Relaxed surfaces of TlLaBaSi3O9 (Cc)

Miller indices refer to the conventional cell with roughly a = 12.8 Å, b = 7.4 Å, c = 11.3 Å, beta = 111.8°. A slab's termination, or an adsorbate's site, needn't be the most stable one. Unless it was free, the lattice is the bulk crystal's, which may come from another functional.

A (100) slab (4 Ba, 4 La, 36 O, 12 Si and 4 Tl atoms), relaxed in r2SCAN with the first 22 atoms held:
60
Lattice="7.2669 0 0 0 11.2941 0 0 0 27.6722" pbc="T T F"
Tl 5.263 2.892 12.038
Tl 2.004 8.539 12.038
O 0.844 3.996 12.133
O 5.899 5.592 12.087
O 6.423 9.643 12.133
O 1.368 11.239 12.087
Si 0.296 5.49 12.327
Si 6.971 11.137 12.327
O 6.667 0.639 13.693
O 0.6 6.286 13.693
Ba 1.802 2.083 13.836
Ba 5.465 7.73 13.836
O 4.412 3.118 14.531
O 2.855 8.765 14.531
O 3.207 0.24 15.131
O 4.06 5.887 15.131
Si 3.911 4.332 15.457
Si 3.356 9.979 15.457
O 2.25 4.144 15.557
O 5.017 9.791 15.557
La 5.523 1.28 15.787
La 1.743 6.927 15.787
Ba 1.467 9.748 8.036
O 6.444 11.088 8.428
O 1.166 5.726 8.466
O 7.086 2.523 9.208
O 0.101 8.178 9.198
Si 7.011 0.967 9.411
Si 0.209 6.559 9.415
O 1.342 0.463 9.484
O 5.934 6.009 9.469
La 1.792 3.902 9.971
La 5.404 9.473 10.103
O 3.311 10.495 10.32
O 3.777 4.915 10.595
Si 2.341 0.405 10.801
Si 4.931 5.993 10.778
O 6.376 0.515 10.901
O 0.839 6.255 10.941
O 4.482 7.536 11.04
O 2.856 1.877 11.089
O 7.092 8.364 16.106
O 0.27 2.533 16.162
Si 1.142 3.758 16.768
Si 6.06 9.373 16.799
O 4.442 3.915 16.995
O 0.41 5.154 17.023
O 2.793 9.7 16.966
O 6.516 10.824 17.366
O 3.982 1.383 17.554
O 2.808 7.311 17.904
O 5.104 8.657 17.918
O 2.098 3.236 18.011
Si 3.713 2.9 18.134
Si 3.446 8.738 18.203
Tl 1.567 0.219 18.368
Tl 5.76 5.701 18.551
O 3.276 9.679 19.489
Ba 5 0.272 19.607
O 4.384 2.912 19.562

A (100) slab (4 Ba, 4 La, 36 O, 12 Si and 4 Tl atoms), relaxed in r2SCAN with the first 24 atoms held:
60
Lattice="7.2669 0 0 0 11.2941 0 0 0 26.977" pbc="T T F"
Tl 1.629 0.523 11.342
Tl 5.638 6.17 11.342
O 4.477 1.627 11.438
O 2.266 3.224 11.392
O 2.79 7.274 11.438
O 5.001 8.871 11.392
Si 3.929 3.121 11.632
Si 3.338 8.768 11.632
O 4.234 3.917 12.998
O 3.033 9.565 12.998
Ba 1.832 5.362 13.141
Ba 5.435 11.009 13.141
O 0.778 0.749 13.836
O 6.489 6.396 13.836
O 0.426 3.518 14.436
O 6.841 9.165 14.436
Si 0.277 1.963 14.762
Si 6.99 7.61 14.762
O 5.884 1.776 14.862
O 1.383 7.423 14.862
La 5.377 4.558 15.092
La 1.89 10.206 15.092
O 3.901 0.216 15.59
O 3.366 5.864 15.59
O 4.666 3.354 7.902
O 2.601 9.001 7.902
O 3.447 0.305 8.741
O 3.82 5.952 8.741
Si 3.833 4.36 8.813
Si 3.434 10.007 8.813
O 2.229 3.927 8.873
O 5.038 9.574 8.873
La 5.421 1.565 9.168
La 1.846 7.212 9.168
O 0.146 2.586 9.959
O 7.121 8.233 9.959
Si 1.232 3.733 10.153
Si 6.035 9.38 10.153
O 4.492 3.941 10.338
O 2.774 9.588 10.338
O 0.764 5.202 10.658
O 6.503 10.849 10.658
Si 4.875 1.36 16.099
Si 2.392 7.007 16.099
O 0.861 1.618 16.302
O 6.406 7.265 16.302
O 4.351 2.775 16.693
O 2.916 8.422 16.693
O 5.86 0.797 17.33
Tl 2.055 3.683 17.35
O 1.407 6.444 17.33
Tl 5.212 9.33 17.35
O 6.451 4.915 17.474
O 0.816 10.562 17.474
Si 0.25 0.771 17.59
Si 7.017 6.418 17.59
O 0.453 1.614 18.926
O 6.814 7.261 18.926
Ba 5.695 3.067 18.955
Ba 1.572 8.714 18.955

A (110) slab (4 Ba, 4 La, 36 O, 12 Si and 4 Tl atoms), relaxed in r2SCAN with the first 21 atoms held:
60
Lattice="7.3518 0 0 -3.6386 10.6919 0 0 0 28.9619" pbc="T T F"
O 0.978 7.212 12.307
Si 4.322 7.27 12.287
O 4.234 2.159 12.602
O -2.033 8.45 12.741
Si 5.849 1.824 12.792
La 0.016 9.825 12.859
O 5.903 0.265 13.158
O 3.273 7.021 13.581
O -0.807 2.902 13.765
Si 1.621 7.008 13.827
Tl 3.788 4.344 14.098
O 1.088 5.603 14.377
O 1.263 8.398 14.543
O 2.642 0.167 14.834
Ba 3.782 9.453 14.864
O 2.407 2.822 15.708
La 0.112 3.892 15.833
Si 2.217 1.246 15.938
O 0.573 1.109 16.145
O 5.309 5.1 16.126
O -2.625 7.827 16.739
Tl 0.231 3.656 7.742
O 6.521 1.792 8.618
O 5.821 4.15 9.557
Si 5.722 2.524 9.783
O 1.518 6.283 9.919
O 4.106 2.268 9.954
La 3.605 5.108 10.079
Tl -3.335 10.471 10.269
O 1.054 9.08 10.591
Si 1.633 7.637 10.818
O 3.317 7.632 11.02
O 6.427 2.144 11.24
Si 3.164 2.128 11.337
O 2.371 3.555 11.262
O 2.371 0.762 11.436
O 4.956 5.875 11.778
Ba 0.014 4.718 11.906
Tl 0.391 9.17 16.87
Si -1.939 6.39 17.057
O 2.881 0.871 17.401
O 6.121 2.409 17.422
O -0.336 6.594 17.356
Si -0.34 1.096 17.582
O 2.783 10.281 17.63
O 1.361 4.767 18.016
O 4.718 6.03 18.524
Ba 3.798 3.335 18.635
Si 0.654 6.069 18.601
O 0.754 1.243 18.814
La 3.675 8.343 18.807
Si 2.206 0.473 18.883
O -1.694 9.565 18.922
O 1.535 7.376 19.042
O -0.367 5.912 19.898
O 3.225 0.858 20.021
Si 5.336 5.894 20.122
O 4.719 4.576 20.672
O -2.375 7.385 20.685
Ba -0.199 8.749 20.72

A (10-1) slab (6 Ba, 6 La, 54 O, 18 Si and 6 Tl atoms), relaxed in r2SCAN with the first 36 atoms held:
90
Lattice="7.2669 0 0 0 13.5626 0 0 0 30.8354" pbc="T T F"
La 5.377 3.311 12.25
La 5.523 10.092 12.25
O 0.426 2.233 12.843
O 3.207 9.015 12.843
O 6.423 5.476 13.049
O 4.477 12.258 13.049
Tl 2.004 4.859 13.969
Tl 1.629 11.64 13.969
Si 0.277 1.767 14.362
Si 3.356 8.548 14.362
O 4.317 3.771 14.506
O 6.584 10.552 14.506
O 5.884 1.764 14.575
O 5.017 8.545 14.575
O 0.778 0.37 14.977
O 2.855 7.151 14.977
O 0.876 2.895 15.412
O 2.757 9.677 15.412
Si 4.871 2.671 15.533
Ba 5.465 6.042 15.546
Si 6.03 9.452 15.533
Ba 5.435 12.824 15.546
O 3.901 1.647 16.291
O 6.999 8.428 16.291
O 5.899 3.478 16.573
O 5.001 10.259 16.573
O 0.6 5.219 16.742
O 3.033 12 16.742
Si 0.296 3.638 16.778
Si 3.338 10.419 16.778
La 1.89 0.58 17.193
La 1.743 7.362 17.193
O 4.06 6.285 17.786
O 6.841 13.066 17.786
O 0.844 2.746 17.992
O 2.79 9.528 17.992
O 6.322 4.852 8.067
Tl 4.891 6.718 8.066
O 4.578 11.633 8.067
Tl 6.009 13.499 8.066
Si 6.932 4.623 9.503
Si 3.969 11.404 9.503
O 1.337 4.617 9.625
O 2.297 11.398 9.625
O 3.173 6.575 9.865
O 0.461 13.356 9.865
O 6.538 3.249 10.28
O 4.363 10.03 10.28
O 6.412 5.897 10.451
O 4.488 12.679 10.451
Ba 1.674 2.007 10.596
Si 2.395 5.417 10.625
Ba 1.959 8.788 10.596
Si 1.238 12.198 10.625
O 3.236 4.299 11.449
O 0.397 11.08 11.449
O 1.383 6.216 11.727
O 2.251 12.998 11.727
Si 6.994 6.453 11.881
Si 3.907 13.234 11.881
O 4.129 1.252 12.041
O 6.771 8.034 12.041
Tl 5.207 2.088 18.754
Tl 5.694 8.87 18.754
Si 3.916 5.869 19.308
Si 6.985 12.651 19.308
O 2.901 1.107 19.608
O 2.274 5.849 19.597
O 0.732 7.888 19.608
O 1.359 12.63 19.597
O 4.413 4.463 19.958
O 6.487 11.244 19.958
Ba 1.664 3.302 20.301
Ba 1.969 10.084 20.301
O 6.37 0.212 20.365
O 4.53 6.993 20.365
Si 1.323 6.778 20.591
Si 2.31 13.559 20.591
O 0.358 5.699 21.296
O 3.275 12.48 21.296
O 1.308 0.765 21.657
O 2.325 7.546 21.657
Si 6.91 0.897 21.808
O 6.598 2.487 21.829
Si 3.991 7.679 21.808
O 4.302 9.268 21.829
La 5.641 4.827 21.907
La 5.259 11.609 21.907
O 4.593 6.649 22.879
O 6.308 13.43 22.879

A (11-1) slab (4 Ba, 4 La, 36 O, 12 Si and 4 Tl atoms), relaxed in r2SCAN with the first 23 atoms held:
60
Lattice="7.3518 0 0 0.1218 11.3177 0 0 0 27.2627" pbc="T T F"
O 4.164 2.636 11.439
Ba 7.382 5.638 11.677
Ba 3.782 11.287 11.653
O 2.365 4.387 11.871
O 3.273 8.55 11.911
O 1.263 10.228 11.962
Si 1.621 8.674 12.124
O 6.444 3.184 12.635
Si 3.202 3.275 12.651
O 2.598 1.999 13.419
O 1.088 7.799 13.354
Tl 0.237 0.812 13.507
O 4.234 3.945 13.755
Tl 3.788 6.593 13.81
Si 5.849 3.769 14.097
O 4.727 10.953 14.112
O 6.545 5.204 14.32
O 5.309 8.336 15.092
Si 5.418 9.938 15.132
O 5.903 2.665 15.257
O 7.041 10.218 15.271
La 0.112 7.165 15.509
La 3.655 1.554 15.627
Tl 7.168 4.016 7.789
O 0.218 1.527 8.091
O 0.813 8.691 8.357
O 2.409 3.025 8.724
Si 1.62 1.659 8.772
O 1.595 6.03 9.163
Si 1.637 7.656 9.234
O 3.24 8.038 9.336
O 2.086 0.409 9.593
La 3.559 4.817 9.85
La 7.369 10.4 9.807
O 6.001 3.816 10.094
O 5.333 9.314 10.453
Si 4.275 8.116 10.618
O 4.84 6.61 10.814
O 0.986 7.976 10.761
O 6.236 1.128 10.861
Si 5.818 2.63 11.183
O 2.257 6.078 15.805
O 1.584 0.31 16.296
O 4.724 10.435 16.55
O 2.476 3.4 16.598
Si 0.703 10.387 16.59
O 1.3 8.918 16.831
Si 2.274 4.966 16.979
Ba 0.031 2.236 17.431
O 0.586 4.997 17.399
O 6.044 6.763 17.647
O 4.903 1.299 17.831
Ba 3.679 8.108 17.805
O 7.019 10.914 17.788
Si 5.342 11.021 17.999
Si 6.575 5.389 18.139
O 3.113 5.436 18.25
O 6.025 4.233 19.008
O 4.742 10.094 19.106
Tl 3.757 3.34 19.45
